Relaxed structures from a DFT study of an N dangling bond (backed by three Ga) near the interface of Al2SiO5 on GaN(0001)

They can include metastable forms and reference structures, such as a clean host or a free molecule. Learned potentials proposed many of the starting structures, and made any amorphous part.

A reaction's end (Al30Ga75H5N75O76Si15, net moment 1 μB), relaxed in r2SCAN under constraints:
276
Lattice="11.4785 0 0 -0.4415 11.47 0 0.5053 -0.5656 23.5528" pbc="T T T"
N 3.586 0.919 0.032
N 7.241 8.6 0.04
N 1 10.128 0.035
N 0.47 1.652 0.051
N 2.704 3.956 0.089
N 8.082 5.552 0.075
N 10.294 7.838 0.053
N 9.361 10.879 0.319
Ga 8.432 0.743 0.493
Ga 5.378 1.499 0.505
Ga 7.574 3.735 0.549
Ga 3.645 7.529 0.535
Ga 10.69 2.99 0.647
Ga 4.513 4.513 0.584
Ga 1.423 5.287 0.628
Ga 9.886 5.994 0.607
Ga 6.699 6.822 0.623
Ga 5.856 9.831 0.563
Ga 2.828 10.547 0.592
Ga 2.244 2.187 0.689
Ga 0.594 8.323 0.654
Ga 8.938 9.047 0.728
Ga -0.306 11.378 0.734
N 8.466 0.692 2.492
N 5.397 1.444 2.483
N 7.603 3.738 2.516
N 3.622 7.556 2.533
N 5.854 9.876 2.53
N 2.296 2.188 2.614
N 10.695 2.971 2.593
N 4.515 4.494 2.554
N 1.433 5.289 2.581
N 9.833 6.031 2.566
N 6.727 6.805 2.581
N 0.569 8.326 2.588
N 2.765 10.612 2.554
N 8.951 9.079 2.653
N -0.324 11.375 2.656
Ga 6.713 0.182 3.174
Ga 3.646 0.92 3.198
Ga 8.915 2.469 3.179
Ga 5.838 3.226 3.165
Ga 2.756 3.993 3.195
Ga 11.149 4.76 3.213
Ga 8.052 5.523 3.181
Ga 4.951 6.284 3.172
Ga 1.891 7.055 3.233
Ga 10.285 7.804 3.237
Ga 7.158 8.586 3.211
Ga 4.086 9.334 3.177
Ga 1.016 10.105 3.244
Ga 9.357 10.89 3.213
Ga 0.536 1.699 3.26
N 6.723 0.179 5.135
N 8.928 2.462 5.135
N 5.838 3.228 5.124
N 8.053 5.522 5.14
N 4.952 6.287 5.132
N 4.077 9.347 5.143
N 3.634 0.927 5.157
N 0.543 1.693 5.203
N 2.748 3.985 5.154
N 11.149 4.755 5.16
N 1.875 7.058 5.179
N 10.276 7.823 5.183
N 7.16 8.59 5.162
N 0.996 10.114 5.191
N 9.369 10.886 5.166
Ga 11.577 -0.095 5.829
Ga 8.488 0.685 5.792
Ga 5.395 1.453 5.779
Ga 2.317 2.206 5.815
Ga 10.691 2.975 5.791
Ga 7.602 3.735 5.767
Ga 4.515 4.507 5.771
Ga 1.437 5.267 5.796
Ga 9.823 6.032 5.779
Ga 6.713 6.796 5.769
Ga 3.648 7.564 5.797
Ga 0.563 8.336 5.832
Ga 8.93 9.096 5.794
Ga 5.833 9.863 5.791
Ga 2.762 10.614 5.823
N 8.5 0.685 7.742
N 5.383 1.46 7.727
N 10.699 2.975 7.741
N 7.603 3.732 7.721
N 4.505 4.51 7.725
N 1.438 5.273 7.744
N 9.834 6.036 7.722
N 6.707 6.795 7.72
N 3.647 7.561 7.743
N 8.933 9.091 7.749
N 5.828 9.867 7.744
N 11.569 -0.1 7.796
N 2.308 2.201 7.784
N 0.571 8.354 7.785
N 2.751 10.612 7.787
Ga 6.719 0.195 8.343
Ga 8.054 5.533 8.31
Ga 3.643 0.919 8.412
Ga 0.525 1.694 8.395
Ga 8.937 2.471 8.374
Ga 5.823 3.247 8.362
Ga 2.755 4.003 8.393
Ga 11.155 4.758 8.361
Ga 4.946 6.279 8.401
Ga 1.893 7.055 8.394
Ga 10.276 7.822 8.366
Ga 7.157 8.579 8.362
Ga 4.073 9.325 8.428
Ga 9.35 10.864 8.426
Ga 0.993 10.135 8.475
N 8.074 5.549 10.236
N 6.711 0.227 10.266
N 8.948 2.49 10.335
N 5.814 3.265 10.309
N 11.168 4.755 10.312
N 1.898 7.053 10.328
N 10.307 7.813 10.304
N 7.145 8.569 10.303
N 3.638 0.912 10.383
N 0.502 1.691 10.36
N 2.742 4.004 10.363
N 4.938 6.259 10.361
N 4.071 9.297 10.38
N 9.308 10.856 10.407
N 0.979 10.168 10.492
Ga 7.597 3.795 10.85
Ga 5.403 1.465 10.936
Ga 2.288 2.204 10.884
Ga 9.831 6.04 10.855
Ga 6.717 6.779 10.89
Ga 0.582 8.32 10.949
Ga 5.845 9.884 10.897
Ga 8.438 0.714 10.962
Ga 10.698 3.005 10.977
Ga 4.501 4.507 11.047
Ga 1.435 5.299 10.964
Ga 8.91 9.017 11.011
Ga 11.486 -0.066 11.051
Ga 3.641 7.523 11.117
Ga 2.817 10.588 11.118
H 9.018 8.653 12.49
O 6.005 10.357 12.605
O 2.23 2.097 12.746
O 7.568 3.838 12.698
O 9.789 5.681 12.703
O 6.834 6.414 12.679
O 8.343 1.092 12.831
O 5.45 1.821 12.795
O 0.956 8.18 12.762
O 11.083 0.377 12.903
O 11.096 3.162 12.884
O 4.158 4.168 12.916
O 1.185 5.457 12.866
O 3.568 7.082 12.897
O 3.303 10.422 12.884
Al 7.105 2.269 13.405
Al 0.612 1.783 13.511
Al 11.138 4.837 13.488
Al 8.185 5.438 13.503
Al 3.862 2.245 13.603
Al 2.148 6.668 13.793
Al 9.499 0.19 13.883
O 8.132 10.101 14.01
Si 6.443 10.089 14.095
Si 0.544 8.83 14.187
Al 6.346 7.052 14.284
Si 4.273 4.771 14.448
O 1.321 10.22 14.434
Si 2.867 10.796 14.374
O 10.486 8.894 14.48
O 3.458 0.894 14.636
O 8.122 7.046 14.62
O 5.934 8.66 14.624
O 5.557 5.605 14.848
O 8.743 4.487 14.877
Al 8.826 8.645 14.854
O 7.095 2.416 15.075
O 4.079 3.258 15.136
O 2.947 5.524 15.102
O 1.151 7.553 15.089
O 6.465 -0.268 15.156
O 0.782 1.738 15.184
O 11.189 5.253 15.264
O 9.722 0.765 15.462
O 3.542 10.278 15.839
Si 9.755 4.766 16.025
Al 0.091 6.764 16.438
O 8.62 9.259 16.421
Al 5.603 -0.362 16.647
Al 1.051 0.822 16.56
Si 6.656 2.451 16.569
O 5.29 1.535 16.837
Al 3.607 2.418 16.753
O 10.099 3.373 16.843
O 0.751 10.577 16.87
Al 9.48 1.398 17
O 1.776 3.523 16.96
Al 2.78 5.062 16.965
O 9.692 6.122 16.953
O 6.6 3.905 17.215
O 2.674 0.985 17.294
O 1.461 6.194 17.419
O 11.147 8.154 17.415
Al 2.645 10.644 17.387
O 7.759 1.614 17.511
Al 11.713 3.25 17.687
O 3.894 6.632 17.689
O 6.711 6.801 17.729
O 4.003 3.903 17.751
Si 8.135 9.723 17.835
O 6.52 10.146 17.758
O 11.303 1.402 17.864
Si 0.38 9.432 17.977
O 9.349 -0.256 18.241
Al 8.432 6.756 18.227
O 2.014 9.066 18.204
O 4.196 10.817 18.208
Si 5.323 6.915 18.523
Al 2.41 7.335 18.45
Al 5.559 4.095 18.592
O 8.441 8.464 18.822
O 11.311 4.106 19.145
Al 10.746 0.183 19.236
Al 5.426 10.086 19.219
O 11.233 10.219 19.207
O 8.829 5.337 19.276
O 4.973 8.317 19.288
Al 7.529 1.734 19.369
O 9.141 2.57 19.415
O 5.388 5.597 19.547
O 6.195 2.829 19.635
Si 9.756 4.103 19.652
O 7.044 0.098 19.955
O 2.086 6.928 20.047
O 10.702 0.983 20.857
O 5.3 10.053 21.086
O 1.747 -0.396 21.294
O 7.668 1.967 21.334
O 1.434 2.552 21.308
O 10.116 3.816 21.28
O 2.341 4.713 21.315
O 9.408 7.343 21.289
O 6.361 7.492 21.344
O 7.951 9.849 21.316
O 4.618 2.591 21.419
O 0.346 8.545 21.415
O 2.957 9.031 21.356
Al 9.436 2.154 21.53
Si 6.245 2.928 21.509
O 6.706 4.471 21.499
Al 5.682 5.869 21.503
O 0.261 5.979 21.454
Si 2.443 6.34 21.494
O 4.068 6.671 21.507
Al 4.628 8.431 21.518
H 10.492 9.98 21.471
Si 6.704 10.823 21.475
Al 0.467 4.208 21.567
Al 0.834 0.974 21.744
Al 7.933 8.147 21.691
Al 3.061 3.191 21.795
Si 10.892 7.287 21.846
Si 1.553 9.572 21.812
H 9.938 10.335 21.82
H 4.047 0.354 22.564
H 8.549 4.996 22.607
N 7.163 -0.335 23.256
N 9.468 1.933 23.425
N 6.32 2.689 23.419
N 2.32 6.513 23.366
N 11.699 4.153 23.512
N 5.482 5.709 23.529
N 4.64 8.731 23.494

A reaction's end (Al30Ga75H5N75O76Si15, net moment 1 μB), relaxed in r2SCAN:
276
Lattice="11.4785 0 0 -0.4415 11.47 0 0.5053 -0.5656 23.5528" pbc="T T T"
N 3.582 0.93 0.033
N 0.992 10.143 0.044
N 0.462 1.676 0.068
N 2.685 3.975 0.084
N 8.06 5.558 0.091
N 10.277 7.851 0.067
N 7.23 8.599 0.06
N 9.379 10.876 0.086
Ga 8.459 0.735 0.506
Ga 5.376 1.5 0.507
Ga 3.626 7.537 0.531
Ga 10.678 3.02 0.643
Ga 7.558 3.739 0.564
Ga 4.492 4.522 0.589
Ga 1.402 5.304 0.62
Ga 9.87 6.003 0.607
Ga 6.679 6.819 0.639
Ga 5.838 9.83 0.57
Ga 2.814 10.559 0.592
Ga 2.237 2.203 0.69
Ga 0.584 8.336 0.659
Ga 8.934 9.083 0.731
Ga -0.33 11.391 0.723
N 8.469 0.689 2.484
N 5.395 1.446 2.483
N 7.592 3.743 2.526
N 3.614 7.564 2.53
N 5.845 9.882 2.53
N 2.291 2.196 2.614
N 10.686 2.985 2.592
N 4.505 4.501 2.557
N 1.422 5.298 2.577
N 9.822 6.041 2.567
N 6.716 6.81 2.59
N 0.56 8.336 2.591
N 8.944 9.101 2.643
N 2.757 10.62 2.554
N -0.346 11.382 2.639
Ga 6.714 0.188 3.173
Ga 3.641 0.926 3.197
Ga 0.526 1.706 3.249
Ga 8.909 2.471 3.176
Ga 5.828 3.231 3.168
Ga 2.744 4.001 3.196
Ga 11.14 4.771 3.214
Ga 8.044 5.527 3.186
Ga 4.939 6.29 3.178
Ga 1.882 7.063 3.231
Ga 10.273 7.816 3.232
Ga 7.153 8.594 3.209
Ga 4.076 9.34 3.178
Ga 1.003 10.117 3.238
Ga 9.351 10.899 3.228
N 6.722 0.182 5.133
N 8.926 2.463 5.132
N 5.834 3.231 5.125
N 8.05 5.525 5.142
N 4.947 6.29 5.134
N 4.074 9.351 5.141
N 3.633 0.931 5.155
N 0.54 1.695 5.195
N 2.743 3.989 5.154
N 11.145 4.76 5.16
N 1.871 7.062 5.177
N 10.271 7.828 5.178
N 7.158 8.593 5.159
N 0.991 10.121 5.185
N 9.367 10.89 5.172
Ga 11.576 -0.09 5.831
Ga 8.486 0.689 5.795
Ga 5.394 1.455 5.778
Ga 2.313 2.209 5.812
Ga 10.689 2.977 5.787
Ga 7.599 3.736 5.767
Ga 4.51 4.509 5.773
Ga 1.434 5.271 5.795
Ga 9.82 6.036 5.778
Ga 6.71 6.798 5.769
Ga 3.644 7.568 5.797
Ga 0.559 8.341 5.827
Ga 8.928 9.098 5.796
Ga 5.831 9.866 5.79
Ga 2.759 10.619 5.82
N 8.504 0.684 7.744
N 5.387 1.461 7.724
N 10.701 2.974 7.736
N 7.605 3.729 7.719
N 4.506 4.508 7.725
N 1.441 5.272 7.742
N 9.837 6.035 7.719
N 6.708 6.793 7.718
N 3.649 7.562 7.741
N 8.935 9.09 7.748
N 5.829 9.866 7.742
N 11.571 -0.098 7.795
N 2.31 2.201 7.78
N 0.574 8.355 7.779
N 2.754 10.613 7.783
Ga 6.721 0.195 8.34
Ga 8.057 5.53 8.307
Ga 3.647 0.921 8.41
Ga 0.528 1.695 8.395
Ga 8.942 2.471 8.375
Ga 5.827 3.247 8.363
Ga 2.757 4.002 8.395
Ga 11.158 4.755 8.359
Ga 4.947 6.278 8.399
Ga 1.895 7.054 8.39
Ga 10.28 7.82 8.361
Ga 7.158 8.576 8.359
Ga 4.073 9.324 8.428
Ga 9.354 10.862 8.428
Ga 0.997 10.136 8.47
N 8.082 5.542 10.232
N 6.719 0.223 10.26
N 8.958 2.484 10.334
N 5.822 3.263 10.311
N 11.175 4.747 10.308
N 1.905 7.048 10.322
N 10.316 7.807 10.297
N 7.148 8.562 10.299
N 3.65 0.913 10.378
N 0.511 1.688 10.358
N 2.748 4.001 10.365
N 4.942 6.255 10.356
N 4.075 9.293 10.382
N 9.318 10.845 10.411
N 0.99 10.168 10.483
Ga 5.416 1.462 10.936
Ga 2.297 2.199 10.887
Ga 7.607 3.788 10.853
Ga 9.84 6.033 10.851
Ga 6.723 6.77 10.884
Ga 0.591 8.319 10.937
Ga 5.851 9.879 10.89
Ga 11.499 -0.069 11.048
Ga 8.447 0.706 10.956
Ga 10.708 3 10.985
Ga 4.508 4.505 11.048
Ga 1.438 5.295 10.962
Ga 8.915 9.004 11.005
Ga 3.645 7.516 11.117
Ga 2.824 10.591 11.115
H 9.011 8.591 12.476
O 6.032 10.359 12.593
O 2.257 2.072 12.75
O 7.592 3.817 12.703
O 9.802 5.663 12.692
O 6.83 6.371 12.664
O 0.982 8.192 12.738
O 8.368 1.078 12.821
O 5.479 1.812 12.798
O 11.114 0.367 12.9
O 11.12 3.15 12.89
O 4.171 4.158 12.919
O 1.191 5.45 12.862
O 3.583 7.064 12.897
O 3.331 10.475 12.879
Al 7.137 2.249 13.413
Al 0.637 1.771 13.529
Al 11.144 4.828 13.498
Al 8.204 5.413 13.502
Al 3.889 2.236 13.593
Al 2.171 6.635 13.798
Al 9.531 0.178 13.865
O 8.172 10.085 13.979
Si 6.484 10.075 14.074
Si 0.585 8.826 14.17
Al 6.359 7.034 14.26
O 1.371 10.204 14.442
Si 2.901 10.808 14.382
Si 4.292 4.759 14.455
O 10.523 8.888 14.458
O 8.139 7.014 14.576
O 5.96 8.646 14.59
O 3.509 0.906 14.671
Al 8.861 8.606 14.784
O 8.791 4.479 14.881
O 5.566 5.604 14.858
O 6.527 -0.287 15.147
O 7.172 2.398 15.084
O 4.138 3.237 15.128
O 2.946 5.476 15.105
O 1.189 7.546 15.066
O 0.837 1.725 15.194
O 11.203 5.281 15.262
O 9.744 0.77 15.434
O 3.598 10.284 15.836
Si 9.783 4.783 16.047
Al 0.11 6.786 16.413
O 8.573 9.135 16.367
Al 1.116 0.938 16.649
Si 6.769 2.431 16.586
Al 5.219 11.068 16.633
Al 3.78 2.345 16.709
O 5.408 1.494 16.84
O 10.101 3.448 16.938
O 0.821 10.663 16.876
Al 9.558 1.259 17.026
Al 2.728 5.002 16.975
O 9.701 6.158 16.952
O 1.667 3.549 17.053
O 6.644 3.877 17.238
O 2.768 1.026 17.323
O 11.175 8.222 17.324
O 1.458 6.209 17.414
Al 2.693 10.67 17.379
O 7.856 1.604 17.553
O 4.015 3.856 17.704
O 3.895 6.599 17.691
O 6.708 6.787 17.727
O 6.546 10.119 17.734
Al 11.651 3.266 17.828
Si 8.152 9.665 17.77
O 11.286 1.412 17.911
Si 0.443 9.464 17.919
O 9.426 -0.343 18.114
O 2.068 9.064 18.132
Al 8.431 6.751 18.204
O 4.247 10.813 18.207
Al 2.425 7.337 18.427
Si 5.317 6.887 18.517
Al 5.556 4.065 18.583
O 8.454 8.455 18.814
Al 5.462 10.044 19.199
O 11.345 10.192 19.201
O 11.303 4.119 19.321
O 8.808 5.353 19.282
O 4.977 8.297 19.278
Al 10.654 -0.022 19.389
Al 7.537 1.733 19.398
O 9.123 2.589 19.535
O 5.376 5.569 19.543
O 6.175 2.793 19.637
Si 9.707 4.133 19.735
O 7.165 0.048 19.951
O 2.065 6.994 20.036
H 9.1 10.322 20.461
O 10.68 0.961 20.942
O 5.349 10.033 21.067
O 1.734 -0.353 21.32
O 1.414 2.581 21.302
O 2.326 4.736 21.278
O 9.393 7.304 21.302
O 6.343 7.478 21.345
O 7.62 1.934 21.371
O 4.592 2.6 21.425
O 10.042 3.877 21.367
O 2.923 9.066 21.357
O 8.012 9.815 21.381
Si 6.218 2.92 21.53
Al 0.439 4.24 21.501
O 6.683 4.462 21.496
Al 5.646 5.859 21.5
O 0.307 6.052 21.472
Si 2.394 6.363 21.478
O 4.036 6.685 21.494
Al 4.593 8.439 21.519
O 0.217 8.672 21.463
Si 6.732 10.822 21.489
Al 9.404 2.173 21.553
Al 7.915 8.075 21.731
Al 0.827 1.016 21.765
Al 3.036 3.218 21.79
Si 1.514 9.609 21.819
Si 10.878 7.329 21.867
H 4.036 0.37 22.565
H 8.531 4.993 22.624
H 9.919 10.233 22.622
N 7.173 -0.343 23.254
N 9.449 1.943 23.446
N 6.299 2.696 23.433
N 2.308 6.53 23.365
N 11.685 4.178 23.49
N 5.463 5.716 23.526
N 4.625 8.742 23.486

A reaction's end (Al30Ga75H5N75O76Si15, net moment 1 μB), relaxed in r2SCAN:
276
Lattice="11.4785 0 0 -0.4415 11.47 0 0.5053 -0.5656 23.5528" pbc="T T T"
N 3.582 0.931 0.033
N 0.992 10.144 0.043
N 0.462 1.677 0.068
N 2.686 3.976 0.084
N 8.06 5.559 0.091
N 10.277 7.853 0.067
N 7.23 8.6 0.06
N 9.378 10.878 0.086
Ga 8.458 0.737 0.506
Ga 5.376 1.501 0.506
Ga 3.627 7.538 0.532
Ga 10.679 3.021 0.643
Ga 7.558 3.74 0.564
Ga 4.493 4.523 0.589
Ga 1.403 5.305 0.621
Ga 9.87 6.005 0.607
Ga 6.679 6.82 0.639
Ga 5.838 9.831 0.569
Ga 2.814 10.561 0.592
Ga 2.237 2.205 0.69
Ga 0.584 8.338 0.66
Ga 8.934 9.085 0.731
Ga -0.33 11.392 0.723
N 8.469 0.69 2.483
N 5.395 1.447 2.482
N 7.592 3.744 2.526
N 3.614 7.565 2.53
N 5.845 9.883 2.53
N 2.291 2.197 2.614
N 10.686 2.986 2.592
N 4.505 4.502 2.557
N 1.422 5.299 2.577
N 9.822 6.042 2.567
N 6.716 6.811 2.59
N 0.56 8.337 2.591
N 8.944 9.102 2.643
N 2.757 10.621 2.554
N -0.346 11.383 2.639
Ga 6.713 0.189 3.173
Ga 3.641 0.928 3.197
Ga 0.526 1.707 3.249
Ga 8.909 2.472 3.176
Ga 5.828 3.232 3.168
Ga 2.744 4.002 3.196
Ga 11.14 4.772 3.215
Ga 8.044 5.529 3.186
Ga 4.939 6.291 3.178
Ga 1.882 7.064 3.231
Ga 10.273 7.817 3.232
Ga 7.153 8.595 3.209
Ga 4.076 9.342 3.178
Ga 1.003 10.119 3.238
Ga 9.351 10.901 3.228
N 6.722 0.183 5.133
N 8.925 2.464 5.132
N 5.834 3.232 5.125
N 8.05 5.526 5.142
N 4.947 6.291 5.134
N 4.073 9.352 5.141
N 3.632 0.932 5.155
N 0.54 1.697 5.195
N 2.743 3.99 5.154
N 11.145 4.761 5.16
N 1.871 7.063 5.177
N 10.27 7.83 5.178
N 7.158 8.594 5.159
N 0.991 10.123 5.185
N 9.367 10.891 5.172
Ga 11.576 -0.089 5.831
Ga 8.486 0.69 5.795
Ga 5.393 1.456 5.778
Ga 2.313 2.21 5.811
Ga 10.689 2.978 5.787
Ga 7.599 3.737 5.766
Ga 4.51 4.51 5.773
Ga 1.433 5.272 5.795
Ga 9.82 6.037 5.778
Ga 6.709 6.799 5.768
Ga 3.644 7.569 5.796
Ga 0.559 8.342 5.827
Ga 8.927 9.1 5.796
Ga 5.83 9.867 5.789
Ga 2.759 10.62 5.82
N 8.504 0.685 7.744
N 5.386 1.462 7.724
N 10.701 2.975 7.737
N 7.605 3.73 7.719
N 4.506 4.509 7.725
N 1.44 5.273 7.742
N 9.836 6.036 7.72
N 6.708 6.794 7.718
N 3.649 7.563 7.741
N 8.934 9.091 7.748
N 5.829 9.867 7.742
N 11.571 -0.098 7.796
N 2.31 2.202 7.78
N 0.574 8.356 7.779
N 2.754 10.614 7.784
Ga 6.721 0.196 8.34
Ga 8.056 5.531 8.307
Ga 3.646 0.922 8.41
Ga 0.528 1.696 8.395
Ga 8.942 2.472 8.374
Ga 5.826 3.247 8.363
Ga 2.757 4.003 8.395
Ga 11.157 4.756 8.358
Ga 4.947 6.279 8.399
Ga 1.895 7.055 8.389
Ga 10.279 7.821 8.362
Ga 7.158 8.577 8.359
Ga 4.073 9.325 8.428
Ga 9.354 10.863 8.428
Ga 0.996 10.137 8.47
N 8.082 5.543 10.232
N 6.718 0.224 10.26
N 8.957 2.485 10.334
N 5.821 3.264 10.31
N 11.175 4.748 10.308
N 1.905 7.048 10.321
N 10.315 7.808 10.298
N 7.148 8.562 10.299
N 3.649 0.913 10.379
N 0.511 1.689 10.358
N 2.748 4.001 10.365
N 4.942 6.256 10.356
N 4.075 9.294 10.382
N 9.318 10.845 10.412
N 0.99 10.169 10.483
Ga 5.415 1.463 10.936
Ga 2.296 2.2 10.887
Ga 7.606 3.789 10.853
Ga 9.84 6.034 10.851
Ga 6.722 6.77 10.884
Ga 0.59 8.32 10.937
Ga 5.85 9.88 10.889
Ga 11.498 -0.068 11.048
Ga 8.446 0.707 10.957
Ga 10.708 3.001 10.985
Ga 4.508 4.506 11.047
Ga 1.438 5.296 10.962
Ga 8.914 9.005 11.005
Ga 3.645 7.517 11.116
Ga 2.824 10.592 11.115
H 9.006 8.589 12.476
O 6.032 10.36 12.592
O 2.256 2.074 12.75
O 7.591 3.818 12.703
O 9.802 5.664 12.692
O 6.83 6.372 12.664
O 0.982 8.191 12.739
O 8.367 1.079 12.821
O 5.478 1.813 12.798
O 11.113 0.368 12.9
O 11.12 3.151 12.89
O 4.171 4.159 12.919
O 1.19 5.451 12.862
O 3.583 7.065 12.897
O 3.331 10.475 12.879
Al 7.136 2.25 13.413
Al 0.636 1.772 13.528
Al 11.144 4.828 13.497
Al 8.204 5.414 13.501
Al 3.888 2.237 13.593
Al 2.17 6.636 13.797
Al 9.531 0.18 13.865
O 8.171 10.087 13.979
Si 6.483 10.076 14.074
Si 0.584 8.827 14.17
Al 6.359 7.035 14.26
O 1.37 10.205 14.44
Si 2.9 10.809 14.381
Si 4.292 4.76 14.455
O 10.522 8.891 14.458
O 8.139 7.015 14.576
O 5.96 8.647 14.589
O 3.507 0.906 14.67
Al 8.86 8.607 14.784
O 8.789 4.479 14.881
O 5.566 5.605 14.857
O 6.525 -0.286 15.147
O 7.17 2.4 15.084
O 4.137 3.239 15.129
O 2.946 5.478 15.105
O 1.187 7.547 15.066
O 0.836 1.725 15.194
O 11.203 5.28 15.262
O 9.743 0.771 15.434
O 3.597 10.285 15.835
Si 9.783 4.782 16.046
Al 0.109 6.786 16.413
O 8.572 9.136 16.367
Al 5.659 -0.4 16.633
Al 1.114 0.935 16.648
Si 6.766 2.433 16.586
Al 3.775 2.348 16.71
O 5.405 1.496 16.84
O 10.101 3.444 16.934
O 0.82 10.661 16.874
Al 9.558 1.267 17.024
O 1.67 3.549 17.049
Al 2.73 5.004 16.974
O 9.702 6.156 16.952
O 6.642 3.879 17.238
O 2.766 1.025 17.323
O 11.174 8.221 17.326
O 1.458 6.209 17.414
Al 2.692 10.67 17.379
O 7.854 1.607 17.553
O 4.014 3.858 17.706
O 3.895 6.6 17.691
O 6.708 6.788 17.728
O 6.546 10.121 17.734
Al 11.654 3.266 17.824
Si 8.152 9.668 17.77
O 11.287 1.413 17.91
Si 0.442 9.464 17.919
O 9.426 -0.34 18.113
O 2.067 9.064 18.132
Al 8.431 6.752 18.204
O 4.246 10.814 18.207
Al 2.425 7.337 18.428
Si 5.317 6.888 18.517
Al 5.555 4.067 18.584
O 8.454 8.457 18.813
Al 5.462 10.045 19.198
O 11.346 10.195 19.2
O 11.304 4.122 19.315
O 8.808 5.354 19.282
O 4.976 8.298 19.277
Al 10.656 -0.017 19.386
Al 7.537 1.734 19.398
O 9.125 2.59 19.533
O 5.375 5.57 19.543
O 6.176 2.794 19.637
Si 9.709 4.134 19.733
O 7.165 0.05 19.951
O 2.065 6.994 20.036
H 9.101 10.326 20.461
O 10.682 0.963 20.941
O 5.348 10.034 21.066
O 1.734 -0.352 21.319
O 1.414 2.583 21.303
O 2.326 4.737 21.28
O 9.392 7.305 21.303
O 6.343 7.479 21.344
O 7.622 1.937 21.37
O 4.592 2.602 21.425
O 10.046 3.877 21.365
O 2.922 9.066 21.357
O 8.01 9.815 21.381
Si 6.218 2.922 21.529
Al 0.44 4.242 21.505
O 6.683 4.464 21.496
Al 5.646 5.86 21.5
O 0.307 6.053 21.472
Si 2.394 6.364 21.479
O 4.036 6.686 21.494
Al 4.593 8.44 21.519
O 0.217 8.673 21.463
Si 6.732 10.823 21.489
Al 9.405 2.174 21.552
Al 7.915 8.077 21.731
Al 0.827 1.017 21.765
Al 3.037 3.22 21.79
Si 1.514 9.61 21.819
Si 10.878 7.33 21.867
H 4.035 0.371 22.565
H 8.531 4.995 22.624
H 9.917 10.234 22.622
N 7.173 -0.341 23.254
N 9.449 1.944 23.445
N 6.3 2.698 23.432
N 2.308 6.531 23.366
N 11.686 4.179 23.491
N 5.463 5.717 23.526
N 4.625 8.743 23.486
